Relaxed structures: Im-3m Na(110) on P6/mmm HfB2(10-11)

9 cells of Na(110) on 8 of HfB2(10-11), with [1-11] along [14-5-6]; the film is strained by −0.1% and −0.6% in the plane and +0.6% along its normal. The learned potential PET-MAD placed the film on the substrate, for up to three pairs of terminations. DFT then relaxed up to 6 Å on each side of the interface, with the rest of the substrate held and the rest of the film rigid, and the same atoms of each slab alone.

The interface (B96Hf48Na36), relaxed in r2SCAN+rVV10:
180
Lattice="-6.2656 8.8179 0 -6.2655 -8.8179 0 0 0 35.84" pbc="T T F"
B -6.264 -6.543 6.695
B -10.963 -2.134 6.695
B -7.83 -2.134 6.695
B -4.697 -2.134 6.695
B -1.565 -2.134 6.695
B -9.396 2.275 6.695
B -6.264 2.275 6.695
B -3.131 2.275 6.695
Hf -9.397 -3.984 6.952
Hf -6.265 -3.984 6.952
Hf -3.132 -3.984 6.952
Hf -10.964 0.425 6.952
Hf -7.831 0.425 6.952
Hf -4.698 0.425 6.952
Hf -1.565 0.425 6.952
Hf -6.265 4.834 6.952
B -7.83 -5.916 7.176
B -4.697 -5.916 7.176
B -9.396 -1.507 7.176
B -6.264 -1.507 7.176
B -3.131 -1.507 7.176
B -7.83 2.902 7.176
B -4.697 2.902 7.176
B -6.264 7.311 7.176
B -7.832 -4.773 8.705
B -4.699 -4.773 8.705
B -9.398 -0.364 8.705
B -6.266 -0.364 8.705
B -3.133 -0.364 8.705
B -7.832 4.045 8.705
B -4.699 4.045 8.705
B -6.266 8.454 8.705
Hf -6.266 -6.69 9.091
Hf -7.832 -2.281 9.091
Hf -4.7 -2.281 9.091
Hf -9.399 2.128 9.091
Hf -6.266 2.128 9.091
Hf -3.133 2.128 9.091
Hf -7.832 6.537 9.091
Hf -4.7 6.537 9.091
B -9.399 -4.196 9.391
B -6.266 -4.196 9.391
B -3.134 -4.196 9.391
B -10.966 0.213 9.391
B -7.833 0.213 9.391
B -4.7 0.213 9.391
B -1.567 0.213 9.391
B -6.266 4.622 9.391
B -9.398 -3.082 10.841
B -6.265 -3.082 10.841
B -3.132 -3.082 10.841
B -10.964 1.327 10.841
B -7.832 1.327 10.841
B -4.699 1.327 10.841
B -1.566 1.327 10.841
B -6.265 5.736 10.841
Hf -7.832 -5.002 11.192
Hf -4.699 -5.002 11.192
Hf -9.398 -0.593 11.192
Hf -6.266 -0.593 11.192
Hf -3.133 -0.593 11.192
Hf -7.832 3.816 11.192
Hf -4.699 3.816 11.192
Hf -6.266 8.225 11.192
B -6.266 -6.935 11.541
B -7.832 -2.526 11.541
B -4.699 -2.526 11.541
B -9.398 1.883 11.541
B -6.266 1.883 11.541
B -3.133 1.883 11.541
B -7.832 6.292 11.541
B -4.699 6.292 11.541
B -6.266 -5.822 12.966
B -10.965 -1.413 12.966
B -7.832 -1.413 12.966
B -4.699 -1.413 12.966
B -1.566 -1.413 12.966
B -9.398 2.996 12.966
B -6.266 2.996 12.966
B -3.133 2.996 12.966
Hf -9.397 -3.339 13.327
Hf -6.266 -3.339 13.331
Hf -3.134 -3.338 13.33
Hf -10.965 1.07 13.328
Hf -7.83 1.07 13.329
Hf -4.699 1.069 13.331
Hf -1.568 1.07 13.33
Hf -6.266 5.479 13.326
B -7.833 -5.257 13.675
B -4.7 -5.256 13.675
B -9.397 -0.847 13.673
B -6.265 -0.849 13.676
B -3.135 -0.849 13.677
B -7.831 3.562 13.674
B -4.699 3.561 13.672
B -6.266 7.971 13.674
B -6.267 -8.557 15.124
B -7.832 -4.151 15.126
B -4.7 -4.15 15.126
B -9.397 0.262 15.123
B -6.264 0.259 15.127
B -3.135 0.258 15.129
B -7.832 4.67 15.123
B -4.699 4.67 15.117
Hf -10.964 -1.654 15.449
Hf -6.268 -6.066 15.457
Hf -7.831 -1.657 15.456
Hf -4.701 -1.659 15.467
Hf -1.568 -1.655 15.455
Hf -9.396 2.754 15.454
Hf -6.264 2.752 15.454
Hf -3.135 2.75 15.458
B -9.398 -3.573 15.826
B -6.268 -3.577 15.836
B -3.133 -3.574 15.833
B -10.964 0.836 15.83
B -7.829 0.835 15.831
B -4.7 0.83 15.839
B -1.569 0.833 15.835
B -6.266 5.247 15.824
B -9.399 -2.452 17.328
B -6.27 -2.468 17.343
B -3.132 -2.463 17.338
B -1.571 1.947 17.338
B -10.963 1.952 17.333
B -7.826 1.956 17.336
B -6.263 6.367 17.325
B -4.7 1.946 17.358
Hf -9.396 0.039 17.549
Hf -4.702 4.452 17.529
Hf -6.261 -8.787 17.554
Hf -7.85 -4.389 17.561
Hf -4.698 -4.386 17.551
Hf -6.277 0.022 17.558
Hf -3.134 0.021 17.564
Hf -7.82 4.441 17.552
B -6.268 -6.272 17.893
B -10.962 -1.855 17.88
B -7.833 -1.869 17.894
B -4.704 -1.874 17.933
B -1.565 -1.864 17.89
B -3.142 2.55 17.906
B -9.393 2.553 17.884
B -6.253 2.555 17.897
Na -6.363 -2.901 20.086
Na -3.082 -2.691 20.07
Na -9.356 -1.911 20.113
Na -1.596 1.823 20.062
Na -10.948 2.108 20.071
Na -7.741 2.268 20.089
Na -6.252 6.666 20.082
Na -4.454 3.294 20.376
Na -4.888 0.051 20.557
Na -3.618 -4.984 23.114
Na -2.226 -0.937 23.129
Na -11.313 -0.073 23.076
Na -6.515 4.763 23.136
Na -7.102 -5.868 23.239
Na -7.822 0.696 23.156
Na -9.287 -3.144 23.295
Na -5.678 -2.112 23.406
Na -4.362 1.86 23.491
Na -6.456 -4.022 26.218
Na -2.975 -3.043 26.218
Na -8.544 -1.083 26.218
Na -5.064 -0.103 26.218
Na -1.583 0.876 26.218
Na -10.633 1.856 26.218
Na -7.152 2.836 26.218
Na -3.671 3.816 26.218
Na -5.76 6.755 26.218
Na -7.152 -5.978 29.191
Na -3.671 -4.998 29.191
Na -9.24 -3.039 29.191
Na -5.76 -2.059 29.191
Na -2.279 -1.079 29.191
Na -11.329 -0.099 29.191
Na -7.848 0.88 29.191
Na -4.367 1.86 29.191
Na -6.456 4.8 29.191

The strained slab of Im-3m Na(110) alone (Na36), relaxed in r2SCAN+rVV10:
36
Lattice="-6.2656 8.8179 0 -6.2655 -8.8179 0 0 0 22.4" pbc="T T F"
Na -8.608 -1.055 6.743
Na -7.178 2.819 6.748
Na -6.502 -3.987 6.792
Na -3.002 -3.013 6.763
Na -5.108 -0.118 6.777
Na -1.594 0.894 6.769
Na -10.681 1.833 6.774
Na -3.707 3.842 6.754
Na -5.799 6.767 6.775
Na -7.184 -5.998 9.735
Na -3.691 -4.973 9.686
Na -9.304 -3.005 9.7
Na -5.749 -2.053 9.721
Na -2.334 -1.065 9.728
Na -11.38 -0.073 9.687
Na -7.895 0.9 9.724
Na -4.425 1.914 9.735
Na -6.472 4.809 9.772
Na -6.478 -4.006 12.705
Na -2.998 -3.026 12.705
Na -8.567 -1.067 12.705
Na -5.086 -0.087 12.705
Na -1.605 0.893 12.705
Na -10.655 1.873 12.705
Na -7.174 2.852 12.705
Na -3.694 3.832 12.705
Na -5.782 6.771 12.705
Na -7.174 -5.962 15.678
Na -3.693 -4.982 15.678
Na -9.263 -3.022 15.678
Na -5.782 -2.043 15.678
Na -2.301 -1.063 15.678
Na -11.351 -0.083 15.678
Na -7.87 0.897 15.678
Na -4.39 1.877 15.678
Na -6.478 4.816 15.678
